Relaxed structures: PtAl with Ga on 6 of 12 Al sites

The cell and atoms relaxed within their starting symmetry. The learned potential PET-MAD chose the sites of any additives.

The crystal (Al6Ga6Pt12), relaxed in r2SCAN:
24
Lattice="6.9228 -0.0006 -0.0004 -3.4619 6 0.0003 -0.0005 0.0002 8.4858" pbc="T T T"
Al 2.807 2.376 0.434
Ga -1.737 4.261 0.435
Ga 2.369 5.369 0.431
Pt 3.444 0.011 1.31
Ga 0.016 2.007 1.497
Pt 4.51 2.609 2.387
Pt 1.732 3.776 2.393
Pt -2.766 5.617 2.416
Ga 5.18 0.254 3.279
Al 2.381 1.381 3.276
Al -0.649 4.378 3.277
Pt 0.012 2.017 4.128
Ga 3.468 3.983 4.325
Pt 4.126 1.599 5.242
Pt 1.033 4.591 5.244
Pt -1.71 5.772 5.227
Ga 6.283 0.381 6.107
Al 1.734 2.24 6.098
Al -1.08 3.368 6.097
Pt 3.46 3.978 6.936
Al 3.457 0.004 7.168
Pt 1.082 0.63 8.043
Pt 0.667 3.609 8.023
Pt 5.168 1.787 8.056
